Relaxed structures from a DFT study of Pd on Al's site paired with one Al vacancy in Pd2Al3 (P-3m1)

They can include metastable forms and reference structures, such as a clean host or a free molecule. Learned potentials proposed many of the starting structures, and made any amorphous part.

A periodic cell (Al79Pd55), relaxed in r2SCAN:
134
Lattice="12.6537 0 0 -6.3269 10.9584 0 0 0 15.4867" pbc="T T T"
Al 8.435 0 0.019
Al -2.1 3.641 0.007
Al 0.013 7.303 0.007
Al 0.033 0.011 0.094
Al 4.181 0.03 0.094
Al 6.281 3.669 0.095
Al 4.224 7.27 0.094
Pd 4.201 2.443 0.836
Pd 8.433 2.432 0.808
Pd 0.001 2.468 0.814
Pd -2.114 6.09 0.803
Pd 2.08 6.07 0.814
Pd 6.373 6.111 0.783
Pd -4.216 9.688 0.783
Pd 0.001 9.743 0.809
Pd 4.217 9.74 0.809
Al 6.313 1.225 1.831
Al 10.556 1.227 1.825
Al -0.055 4.901 1.806
Al 8.417 4.879 1.829
Al -2.126 8.534 1.829
Al 2.106 8.507 1.825
Al 6.348 8.511 1.83
Pd 2.145 3.632 2.569
Al 0.009 2.356 3.326
Al 4.267 2.408 3.331
Al 8.445 2.431 3.329
Al -2.108 6.087 3.33
Al 2.182 6.119 3.326
Al 6.259 6.055 3.286
Al 0.008 9.735 3.329
Al 4.224 9.737 3.326
Al -4.223 9.816 3.286
Pd 10.55 1.211 4.35
Pd 0.022 4.858 4.336
Pd 8.441 4.867 4.349
Pd -2.103 8.521 4.349
Pd 2.117 8.521 4.35
Pd 6.325 8.524 4.349
Pd 2.122 1.242 4.38
Pd 6.343 1.209 4.358
Pd 4.204 4.847 4.382
Al 0.014 0 5.145
Al 6.332 3.649 5.142
Al -2.103 3.655 5.137
Al 0.001 7.299 5.137
Al 4.225 7.294 5.146
Al 8.432 7.308 5.097
Al -2.103 10.956 5.142
Al 2.117 10.953 5.167
Al 2.118 3.648 5.258
Pd -0.012 2.435 5.983
Pd 4.244 2.42 5.992
Pd 8.445 2.431 5.975
Pd -2.109 6.088 5.976
Pd 2.103 6.099 5.983
Pd 6.326 6.076 5.952
Pd -4.208 9.749 5.952
Pd 0.008 9.736 5.975
Pd 4.223 9.738 5.973
Al 2.117 1.222 6.983
Al 6.337 1.211 6.998
Al 10.547 1.213 6.993
Al -0.001 4.871 6.987
Al 4.218 4.861 6.984
Al 8.435 4.864 6.978
Al -2.104 8.527 6.978
Al 2.114 8.523 6.993
Al 6.332 8.521 6.974
Al 0.008 2.431 8.5
Al 4.221 2.433 8.506
Al 8.438 2.434 8.499
Al -2.107 6.087 8.49
Al 2.116 6.083 8.501
Al 6.319 6.08 8.482
Al 0.002 9.739 8.499
Al 4.223 9.737 8.495
Al -4.215 9.751 8.482
Pd 2.112 1.215 9.509
Pd 6.333 1.214 9.521
Pd 10.545 1.214 9.515
Pd -0.001 4.87 9.506
Pd 4.221 4.868 9.509
Pd 8.435 4.87 9.502
Pd -2.109 8.524 9.502
Pd 2.111 8.524 9.515
Pd 6.332 8.52 9.498
Al 4.219 0.001 10.325
Al -2.108 3.65 10.326
Al 2.112 3.65 10.32
Al 6.326 3.651 10.325
Al -4.219 7.306 10.327
Al 0.003 7.306 10.326
Al 4.221 7.302 10.32
Al -6.323 10.957 10.32
Al 2.112 10.956 10.328
Pd 0.003 2.432 11.134
Pd 4.218 2.434 11.143
Pd 8.437 2.431 11.144
Pd -2.112 6.089 11.125
Pd 2.113 6.086 11.134
Pd 6.328 6.086 11.131
Pd -4.216 9.74 11.131
Pd 0.003 9.741 11.144
Pd 4.221 9.739 11.137
Al 0.005 4.867 12.14
Al 8.433 4.869 12.149
Al -2.11 8.526 12.149
Al 6.331 8.52 12.146
Al 2.114 1.221 12.155
Al 6.316 1.224 12.166
Al 10.552 1.219 12.159
Al 4.217 4.864 12.155
Al 2.111 8.516 12.159
Al -2.111 6.089 13.646
Al 0.009 2.427 13.661
Al 4.21 2.439 13.679
Al 8.43 2.442 13.668
Al 2.12 6.084 13.661
Al 6.32 6.082 13.658
Al -4.217 9.748 13.658
Al -0.009 9.742 13.668
Al 4.234 9.731 13.662
Pd -0.013 4.877 14.645
Pd 2.1 1.204 14.659
Pd 6.313 1.225 14.688
Pd 10.554 1.208 14.676
Pd 4.224 4.884 14.658
Pd 8.447 4.861 14.666
Pd -2.096 8.517 14.667
Pd 2.12 8.519 14.676
Pd 6.316 8.528 14.658
Al 2.127 3.642 15.424
Al 8.434 7.306 15.464

A periodic cell (Al79Pd55), relaxed in r2SCAN:
134
Lattice="12.6537 0 0 -6.3269 10.9584 0 0 0 15.4867" pbc="T T T"
Al 4.227 0.008 0.009
Al 12.649 0.004 0.018
Al 10.544 3.65 0.021
Al 6.33 3.652 0.006
Al 0.005 7.306 0.011
Al 4.217 7.305 0.011
Al 2.11 10.95 0.045
Pd 0.02 2.448 0.817
Pd 8.435 2.429 0.81
Pd 4.204 2.454 0.828
Pd -2.112 6.093 0.811
Pd 2.112 6.059 0.771
Pd 6.333 6.091 0.81
Pd -4.214 9.739 0.806
Pd 0 9.742 0.813
Pd 4.22 9.741 0.804
Al 2.126 1.163 1.811
Al 6.326 1.22 1.835
Al 10.535 1.218 1.826
Al 8.432 4.865 1.835
Al -0.023 4.966 1.833
Al 4.243 4.975 1.845
Al -2.104 8.525 1.836
Al 6.33 8.511 1.831
Al 2.108 8.438 1.876
Pd 2.116 3.688 2.586
Al -0.074 2.405 3.348
Al -2.129 6.068 3.344
Al -4.217 9.745 3.333
Al 4.204 9.726 3.325
Al 0.02 9.755 3.34
Al 4.346 2.453 3.381
Al 8.399 2.453 3.353
Al 6.325 6.032 3.357
Pd 2.098 1.239 4.333
Pd 10.55 1.205 4.348
Pd -0.014 4.831 4.347
Pd 8.438 4.865 4.349
Pd 6.333 8.533 4.343
Pd 6.338 1.214 4.357
Pd 4.226 4.84 4.357
Pd -2.114 8.52 4.351
Pd 2.111 8.579 4.375
Al 0.038 7.29 5.05
Al 4.19 7.282 5.061
Al 8.425 7.284 5.148
Al 4.224 0.011 5.152
Al 8.429 0.009 5.176
Al 10.538 3.657 5.167
Al -6.318 10.953 5.171
Al 2.123 3.681 5.251
Pd -0.001 2.419 5.993
Pd 4.229 2.425 5.992
Pd 8.438 2.435 5.979
Pd -2.085 6.105 5.978
Pd 2.105 6.106 5.989
Pd 6.307 6.076 5.964
Pd -4.211 9.734 5.975
Pd -0.01 9.73 5.988
Pd 4.23 9.746 5.979
Al 2.139 1.228 6.985
Al 10.52 1.225 6.99
Al 6.332 1.252 6.977
Al 8.397 4.846 6.961
Al 0.011 4.884 6.987
Al 4.241 4.863 6.966
Al -2.09 8.524 6.992
Al 2.11 8.518 6.991
Al 6.311 8.486 6.972
Al 0.003 2.434 8.499
Al 4.227 2.442 8.498
Al 8.431 2.44 8.493
Al -2.114 6.075 8.489
Al 2.122 6.081 8.492
Al 6.321 6.073 8.48
Al -4.222 9.743 8.486
Al 4.221 9.739 8.494
Al 0.005 9.753 8.499
Pd 2.111 1.216 9.511
Pd 6.331 1.219 9.516
Pd 10.543 1.216 9.517
Pd 0.003 4.869 9.51
Pd 4.221 4.868 9.507
Pd 8.434 4.87 9.501
Pd -2.109 8.523 9.511
Pd 2.111 8.521 9.515
Pd 6.329 8.519 9.501
Al 4.222 -0.001 10.32
Al -2.109 3.654 10.316
Al 2.112 3.654 10.322
Al 6.329 3.653 10.332
Al -4.217 7.304 10.318
Al 0.004 7.304 10.312
Al 4.218 7.302 10.321
Al -6.326 10.955 10.32
Al 2.109 10.956 10.315
Pd 0 2.432 11.136
Pd 4.22 2.434 11.135
Pd 8.437 2.434 11.14
Pd -2.109 6.089 11.131
Pd 2.111 6.087 11.138
Pd 6.33 6.089 11.125
Pd -4.218 9.738 11.13
Pd 0.004 9.739 11.147
Pd 4.218 9.739 11.143
Al 2.114 1.22 12.143
Al 0.004 4.874 12.143
Al 4.22 4.872 12.143
Al 8.437 4.869 12.147
Al -2.105 8.521 12.15
Al 6.327 8.518 12.145
Al 6.328 1.219 12.154
Al 10.545 1.219 12.152
Al 2.109 8.509 12.162
Al -0.007 2.433 13.654
Al 4.229 2.436 13.657
Al 8.437 2.445 13.663
Al -2.115 6.089 13.653
Al 2.113 6.083 13.66
Al 6.335 6.089 13.651
Al -4.216 9.735 13.65
Al 0 9.737 13.667
Al 4.222 9.734 13.663
Pd 2.111 1.208 14.659
Pd 6.333 1.221 14.674
Pd 10.542 1.219 14.668
Pd -0.018 4.871 14.66
Pd 4.241 4.871 14.662
Pd 8.438 4.873 14.676
Pd -2.109 8.523 14.674
Pd 2.109 8.516 14.695
Pd 6.333 8.523 14.67
Al 2.112 3.655 15.37
Al -4.217 7.305 15.485

A periodic cell (Al79Pd55), relaxed in r2SCAN:
134
Lattice="12.6537 0 0 -6.3269 10.9584 0 0 0 15.4867" pbc="T T T"
Al 8.443 0.003 0.033
Al -2.089 3.639 0.023
Al 6.316 3.641 0.006
Al 0.003 7.309 0.025
Al 4.214 7.309 0.008
Al 0.038 0.008 0.074
Al 4.191 0.007 0.073
Pd 0.006 2.449 0.793
Pd 8.435 2.437 0.809
Pd 4.223 2.456 0.824
Pd -2.115 6.087 0.804
Pd 2.11 6.072 0.813
Pd 6.331 6.086 0.807
Pd -4.217 9.694 0.797
Pd 0.003 9.743 0.811
Pd 4.223 9.738 0.81
Al 6.332 1.226 1.829
Al -0.085 4.836 1.829
Al 4.27 4.886 1.814
Al 8.433 4.869 1.831
Al -2.122 8.528 1.83
Al 2.118 8.521 1.826
Al 6.341 8.528 1.832
Al 10.593 1.253 1.867
Pd 2.103 3.638 2.58
Al 4.234 2.342 3.332
Al 8.45 2.424 3.331
Al -2.101 6.095 3.332
Al 2.099 6.139 3.347
Al 6.324 6.093 3.335
Al 0.004 9.736 3.331
Al -4.208 9.799 3.295
Al 4.218 9.754 3.329
Pd 0.018 4.883 4.337
Pd 4.206 4.862 4.348
Pd 2.122 1.228 4.368
Pd 6.332 1.21 4.357
Pd 10.507 1.193 4.364
Pd 8.439 4.873 4.35
Pd -2.104 8.521 4.353
Pd 2.108 8.524 4.355
Pd 6.325 8.524 4.351
Al -0.009 0.035 5.087
Al 4.199 0.009 5.138
Al -2.086 3.632 5.088
Al 6.331 3.655 5.137
Al -4.216 7.311 5.128
Al 8.443 0.002 5.171
Al 2.085 3.637 5.232
Al -0.002 7.288 5.155
Al 4.226 7.302 5.154
Pd -4.229 9.756 5.946
Pd -0.018 2.432 5.982
Pd 4.237 2.442 5.985
Pd 8.428 2.44 5.982
Pd -2.109 6.073 5.971
Pd 2.119 6.096 5.99
Pd 6.335 6.084 5.982
Pd -0.001 9.739 5.972
Pd 4.217 9.728 5.981
Al 2.094 1.228 6.968
Al 6.328 1.214 6.995
Al 10.548 1.219 6.988
Al -0.004 4.854 6.982
Al 4.219 4.868 6.994
Al 8.441 4.86 6.986
Al -2.113 8.529 6.977
Al 2.11 8.526 6.996
Al 6.327 8.534 6.983
Al 0.002 2.433 8.492
Al 4.209 2.428 8.501
Al 8.441 2.431 8.501
Al -2.103 6.084 8.49
Al 2.106 6.082 8.503
Al 6.327 6.088 8.495
Al -0.002 9.74 8.495
Al 4.22 9.745 8.499
Al -4.218 9.757 8.479
Pd 2.106 1.217 9.505
Pd 6.329 1.215 9.517
Pd 10.547 1.218 9.517
Pd -0.001 4.868 9.509
Pd 4.221 4.869 9.513
Pd 8.437 4.868 9.51
Pd -2.111 8.522 9.499
Pd 2.108 8.525 9.516
Pd 6.33 8.524 9.505
Al 0.003 0.002 10.324
Al 4.215 0 10.318
Al 8.439 0 10.324
Al -2.105 3.648 10.33
Al 2.108 3.648 10.324
Al 6.328 3.65 10.328
Al -4.217 7.307 10.324
Al -0.001 7.304 10.32
Al 4.22 7.306 10.324
Pd 0.003 2.431 11.143
Pd 4.218 2.431 11.139
Pd 8.439 2.431 11.149
Pd -2.11 6.088 11.131
Pd 2.108 6.088 11.135
Pd 6.331 6.087 11.132
Pd -4.216 9.741 11.132
Pd 0 9.739 11.139
Pd 4.22 9.742 11.143
Al 0.001 4.857 12.147
Al 4.217 4.863 12.146
Al -2.112 8.524 12.147
Al 6.332 8.526 12.149
Al 2.108 1.216 12.156
Al 6.323 1.219 12.159
Al 10.561 1.224 12.169
Al 8.439 4.867 12.153
Al 2.111 8.522 12.154
Al 0.019 2.426 13.68
Al 4.209 2.422 13.666
Al 8.446 2.433 13.672
Al -2.11 6.085 13.653
Al 2.109 6.086 13.654
Al 6.331 6.089 13.652
Al -4.216 9.743 13.66
Al -0.009 9.739 13.663
Al 4.23 9.745 13.666
Pd 2.119 1.198 14.666
Pd 6.317 1.208 14.677
Pd 10.566 1.214 14.703
Pd 0 4.888 14.663
Pd 4.223 4.881 14.658
Pd 8.438 4.867 14.676
Pd -2.098 8.517 14.667
Pd 2.105 8.526 14.666
Pd 6.319 8.515 14.667
Al 2.11 3.622 15.416
Al -4.217 7.311 15.478

A periodic cell (Al79Pd55), relaxed in r2SCAN:
134
Lattice="12.6537 0 0 -6.3269 10.9584 0 0 0 15.4867" pbc="T T T"
Al 4.224 0.002 0.008
Al 8.43 0.005 0.041
Al 10.547 3.643 0.004
Al 0.009 7.306 0.004
Al 4.221 7.307 0.019
Al 6.325 10.956 0.031
Pd 0.023 2.447 0.819
Pd 4.201 2.449 0.784
Pd 8.437 2.438 0.808
Pd -2.107 6.087 0.812
Pd 2.113 6.064 0.824
Pd 6.339 6.085 0.806
Pd -4.209 9.732 0.806
Pd 0.002 9.737 0.811
Pd 4.212 9.741 0.807
Al 2.173 1.144 1.825
Al 10.53 1.228 1.826
Al -0.05 4.905 1.817
Al 4.315 4.852 1.825
Al 8.436 4.864 1.834
Al -2.097 8.513 1.837
Al 2.099 8.521 1.833
Al 6.33 8.507 1.831
Al 6.267 1.257 1.864
Pd 2.147 3.629 2.586
Al 8.388 2.453 3.348
Al -2.137 6.065 3.348
Al -4.221 9.743 3.334
Al 4.221 9.74 3.328
Al -0.004 9.797 3.341
Al -0.062 2.38 3.352
Al 6.328 6.05 3.356
Al 2.155 6.151 3.365
Pd 2.084 1.228 4.338
Pd 10.544 1.204 4.349
Pd 0.02 4.853 4.344
Pd 4.207 4.884 4.329
Pd 8.422 4.86 4.347
Pd 6.328 8.532 4.347
Pd 6.368 1.216 4.359
Pd -2.114 8.517 4.352
Pd 2.111 8.531 4.357
Al 4.229 0.036 5.072
Al -0.006 7.302 5.127
Al 8.425 7.288 5.144
Al 0.014 0.003 5.166
Al 8.415 0.016 5.166
Al 2.142 3.642 5.25
Al 10.527 3.655 5.16
Al 4.229 7.276 5.154
Pd -0.013 2.436 5.991
Pd 4.234 2.427 6.005
Pd 8.431 2.439 5.984
Pd -2.103 6.095 5.984
Pd 2.089 6.102 5.998
Pd 6.322 6.065 5.972
Pd -4.207 9.741 5.967
Pd -0.002 9.716 5.987
Pd 4.218 9.743 5.972
Al 2.147 1.228 6.97
Al 6.338 1.245 6.977
Al 10.511 1.231 6.988
Al 8.396 4.839 6.968
Al -0.004 4.87 6.999
Al 4.256 4.852 6.97
Al -2.101 8.533 6.989
Al 2.11 8.53 6.999
Al 6.321 8.492 6.972
Al 0.005 2.43 8.498
Al 4.239 2.446 8.496
Al 8.43 2.439 8.497
Al -2.118 6.078 8.493
Al 2.126 6.08 8.505
Al 6.325 6.077 8.485
Al -4.218 9.748 8.482
Al 4.224 9.743 8.491
Al 0.001 9.757 8.501
Pd 2.12 1.221 9.496
Pd 6.329 1.222 9.515
Pd 10.547 1.215 9.517
Pd 0.003 4.869 9.516
Pd 4.225 4.868 9.509
Pd 8.437 4.87 9.507
Pd -2.108 8.523 9.509
Pd 2.113 8.526 9.519
Pd 6.332 8.524 9.499
Al 0.006 0 10.315
Al 4.224 0.003 10.324
Al 8.436 0.002 10.314
Al -2.109 3.652 10.322
Al 2.116 3.653 10.322
Al 6.33 3.652 10.338
Al -4.215 7.304 10.321
Al 0.003 7.307 10.313
Al 4.223 7.305 10.314
Pd 0.006 2.431 11.134
Pd 4.22 2.435 11.137
Pd 8.438 2.432 11.145
Pd -2.107 6.089 11.133
Pd 2.113 6.089 11.139
Pd 6.332 6.091 11.127
Pd -4.215 9.742 11.125
Pd 0.004 9.743 11.147
Pd 4.223 9.742 11.141
Al 2.122 1.22 12.141
Al 0.005 4.87 12.145
Al 4.224 4.867 12.144
Al 8.436 4.868 12.148
Al -2.105 8.524 12.149
Al 6.33 8.521 12.144
Al 6.32 1.224 12.162
Al 10.547 1.218 12.152
Al 2.112 8.522 12.154
Al 6.336 6.09 13.65
Al -4.216 9.733 13.649
Al -0.002 2.427 13.654
Al 4.22 2.438 13.662
Al 8.433 2.439 13.664
Al -2.113 6.088 13.652
Al 2.115 6.094 13.656
Al -0.004 9.742 13.666
Al 4.229 9.734 13.662
Pd 2.104 1.2 14.661
Pd 6.322 1.22 14.694
Pd 10.549 1.21 14.669
Pd -0.006 4.874 14.661
Pd 4.232 4.887 14.662
Pd 8.441 4.873 14.674
Pd -2.108 8.518 14.674
Pd 2.115 8.524 14.672
Pd 6.333 8.522 14.671
Al 2.116 3.65 15.368
Al 6.328 3.649 15.482
Al -4.215 7.302 15.483

A periodic cell (Al79Pd55), relaxed in r2SCAN:
134
Lattice="12.6537 0 0 -6.3269 10.9584 0 0 0 15.4867" pbc="T T T"
Al 4.211 0.002 0.028
Al 8.443 0.002 0.028
Al 6.327 3.646 0.019
Al -4.215 7.31 0.02
Al 0 7.301 0.042
Al 4.215 7.31 0.02
Pd 0 2.427 0.585
Pd 4.201 2.433 0.821
Pd 8.452 2.433 0.821
Pd -2.105 6.075 0.814
Pd 2.105 6.075 0.814
Pd 6.327 6.085 0.821
Pd 0 9.744 0.812
Pd -4.231 9.756 0.817
Pd 4.231 9.756 0.817
Al 6.327 1.23 1.835
Al 4.213 4.86 1.84
Al 8.44 4.86 1.84
Al -2.129 8.535 1.83
Al 2.129 8.535 1.83
Al 6.327 8.537 1.835
Al 1.953 1.296 1.875
Al 10.701 1.296 1.875
Al 0 4.726 1.864
Al 4.18 2.397 3.34
Al 8.474 2.396 3.34
Pd -0.001 2.512 3.252
Al -2.101 6.111 3.327
Al 2.101 6.111 3.327
Al 6.327 6.118 3.345
Al 0 9.74 3.33
Al -4.257 9.768 3.349
Al 4.256 9.768 3.349
Pd -2.104 8.53 4.345
Pd 2.104 8.53 4.345
Pd 6.327 8.535 4.349
Pd 2.15 1.158 4.388
Pd 6.327 1.216 4.35
Pd 10.503 1.157 4.388
Pd 4.205 4.865 4.353
Pd 8.448 4.865 4.352
Pd 0 5.01 4.394
Al -2.035 3.614 5.001
Al 2.035 3.614 5.001
Al 6.327 3.653 5.136
Al 4.207 0.005 5.18
Al 8.446 0.004 5.18
Al 0 7.336 5.217
Al 4.228 7.316 5.164
Al 8.426 7.316 5.164
Pd 0 2.406 6.024
Pd 4.221 2.457 5.985
Pd 8.432 2.457 5.985
Pd -2.125 6.088 5.983
Pd 2.124 6.088 5.983
Pd 6.327 6.069 5.977
Pd -4.232 9.737 5.992
Pd 0 9.75 5.98
Pd 4.232 9.737 5.992
Al 2.08 1.206 6.987
Al 6.327 1.235 6.991
Al 10.573 1.206 6.987
Al 0 4.816 6.981
Al 4.207 4.867 6.991
Al 8.447 4.867 6.991
Al -2.143 8.533 6.984
Al 2.143 8.533 6.984
Al 6.327 8.557 6.974
Al 0 2.413 8.498
Al 4.205 2.428 8.496
Al 8.448 2.428 8.496
Al -2.101 6.088 8.49
Al 2.101 6.088 8.49
Al 6.327 6.096 8.491
Al -4.225 9.744 8.495
Al 0 9.74 8.493
Al 4.225 9.744 8.495
Pd 2.113 1.21 9.518
Pd 6.327 1.216 9.514
Pd 10.541 1.21 9.518
Pd 0 4.869 9.506
Pd 4.216 4.87 9.514
Pd 8.437 4.87 9.514
Pd -2.105 8.523 9.513
Pd 2.105 8.523 9.513
Pd 6.327 8.521 9.512
Al 2.109 3.649 10.321
Al 10.545 3.649 10.321
Al 6.327 3.653 10.308
Al 0 7.302 10.32
Al 4.218 7.304 10.318
Al 8.435 7.304 10.318
Al -2.109 10.957 10.32
Al 2.109 10.957 10.32
Al 6.327 10.954 10.338
Pd 0 2.433 11.117
Pd 4.223 2.437 11.137
Pd 8.43 2.437 11.137
Pd -2.111 6.088 11.133
Pd 2.111 6.088 11.133
Pd 6.327 6.085 11.137
Pd -4.216 9.732 11.135
Pd 0 9.739 11.143
Pd 4.216 9.732 11.135
Al 2.119 1.209 12.145
Al 10.534 1.209 12.145
Al 0 4.875 12.142
Al 6.327 1.217 12.155
Al 4.217 4.868 12.154
Al 8.436 4.868 12.154
Al -2.11 8.523 12.154
Al 2.11 8.523 12.154
Al 6.327 8.524 12.153
Al 0 2.432 13.597
Al 4.223 2.429 13.661
Al 8.431 2.429 13.661
Al -2.108 6.096 13.658
Al 2.108 6.096 13.658
Al 6.327 6.088 13.66
Al -4.211 9.736 13.658
Al 0 9.742 13.666
Al 4.211 9.736 13.658
Pd 2.141 1.199 14.653
Pd 6.327 1.22 14.683
Pd 10.513 1.199 14.653
Pd 0 4.904 14.653
Pd 4.226 4.874 14.674
Pd 8.427 4.874 14.674
Pd -2.109 8.522 14.681
Pd 2.109 8.522 14.681
Pd 6.327 8.51 14.672
Al 2.116 3.656 15.449
Al 10.538 3.656 15.449
Al 6.327 10.948 15.424

A periodic cell (Al79Pd55), relaxed in r2SCAN:
134
Lattice="12.6537 0 0 -6.3269 10.9584 0 0 0 15.4867" pbc="T T T"
Al 8.446 0.013 -0.001
Al 2.095 3.66 0.014
Al 6.341 3.65 0.013
Al -4.196 7.271 0.005
Al -2.096 10.952 0.04
Pd 4.233 2.444 0.829
Pd 8.425 2.444 0.842
Pd -0.037 2.511 0.844
Pd -2.103 6.066 0.819
Pd 2.119 6.093 0.824
Pd 6.32 6.07 0.838
Pd -4.166 9.7 0.831
Pd 0.005 9.74 0.816
Pd 4.175 9.698 0.846
Al 1.984 1.19 1.762
Al 6.351 1.242 1.829
Al 10.6 1.204 1.772
Al 8.462 4.845 1.819
Al -0.028 4.854 1.817
Al 4.227 4.864 1.842
Al -2.107 8.486 1.819
Al 2.117 8.526 1.835
Al 6.331 8.595 1.793
Al 4.194 2.417 3.323
Al 8.458 2.429 3.33
Al -0.015 2.453 3.335
Al -2.106 6.08 3.332
Al 2.095 6.083 3.337
Al 6.34 6.099 3.333
Al -4.204 9.739 3.33
Al -0.004 9.74 3.331
Al 4.213 9.748 3.343
Pd 2.099 1.215 4.328
Pd 10.547 1.218 4.342
Pd 6.329 8.528 4.342
Pd 6.325 1.213 4.354
Pd -0.003 4.876 4.361
Pd 4.214 4.871 4.359
Pd 8.442 4.87 4.355
Pd -2.105 8.52 4.354
Pd 2.104 8.521 4.362
Al 6.327 3.652 5.142
Al 4.219 7.307 5.147
Al 4.214 -0.001 5.156
Al 8.437 0 5.159
Al 12.651 0.001 5.162
Al -2.108 3.651 5.18
Al 2.105 3.651 5.156
Al -4.217 7.306 5.159
Al -0.001 7.306 5.168
Pd 0 2.435 5.973
Pd 4.213 2.432 5.968
Pd 8.436 2.433 5.971
Pd -2.108 6.089 5.979
Pd 2.109 6.09 5.984
Pd 6.327 6.09 5.975
Pd -4.218 9.742 5.973
Pd -0.002 9.741 5.98
Pd 4.218 9.74 5.98
Al 2.101 1.217 6.981
Al 6.327 1.217 6.984
Al 10.549 1.216 6.988
Al 0 4.866 6.996
Al 4.216 4.872 6.987
Al 8.438 4.871 6.987
Al -2.113 8.523 6.993
Al 2.114 8.526 6.998
Al 6.325 8.528 6.989
Al 0 2.431 8.5
Al 4.213 2.434 8.487
Al 8.44 2.434 8.488
Al -2.106 6.089 8.499
Al 2.105 6.091 8.503
Al 6.329 6.093 8.493
Al -4.222 9.744 8.501
Al 0.001 9.738 8.5
Al 4.223 9.748 8.508
Pd 2.111 1.218 9.508
Pd 6.325 1.214 9.498
Pd 10.545 1.219 9.515
Pd 0.002 4.869 9.52
Pd 4.215 4.876 9.503
Pd 8.438 4.874 9.503
Pd -2.112 8.525 9.516
Pd 2.116 8.527 9.524
Pd 6.325 8.525 9.517
Al 0 0.004 10.338
Al 8.438 0.003 10.331
Al -2.107 3.654 10.305
Al 2.108 3.654 10.328
Al 6.327 3.655 10.306
Al -4.217 7.307 10.328
Al 0 7.305 10.349
Al 4.219 7.311 10.333
Al -2.11 10.957 10.338
Pd 0 2.433 11.149
Pd 4.227 2.443 11.115
Pd 8.426 2.445 11.114
Pd -2.11 6.085 11.137
Pd 2.112 6.089 11.141
Pd 6.327 6.079 11.125
Pd 0.002 9.742 11.133
Pd -4.225 9.743 11.151
Pd 4.226 9.753 11.167
Al 2.125 1.236 12.14
Al 6.335 1.219 12.142
Al 10.52 1.257 12.15
Al 8.446 4.869 12.149
Al -0.006 4.839 12.166
Al 4.218 4.878 12.153
Al -2.133 8.523 12.163
Al 2.143 8.539 12.174
Al 6.321 8.495 12.156
Al 4.253 2.455 13.641
Al -0.006 2.345 13.716
Al 8.408 2.469 13.654
Al 6.362 6.03 13.66
Al -2.098 6.054 13.673
Al 2.072 6.077 13.666
Al 0.001 9.729 13.651
Al -4.318 9.798 13.7
Al 4.33 9.871 13.729
Pd 2.252 1.281 14.636
Pd 10.42 1.371 14.644
Pd 6.318 1.209 14.664
Pd 8.46 4.847 14.669
Pd -0.011 4.862 14.659
Pd 4.219 4.869 14.674
Pd 6.338 8.373 14.653
Pd -2.101 8.529 14.659
Pd 2.108 8.524 14.67
Pd -0.012 0.021 15.231
Al -0.005 7.29 15.482
Al 4.211 7.296 15.472
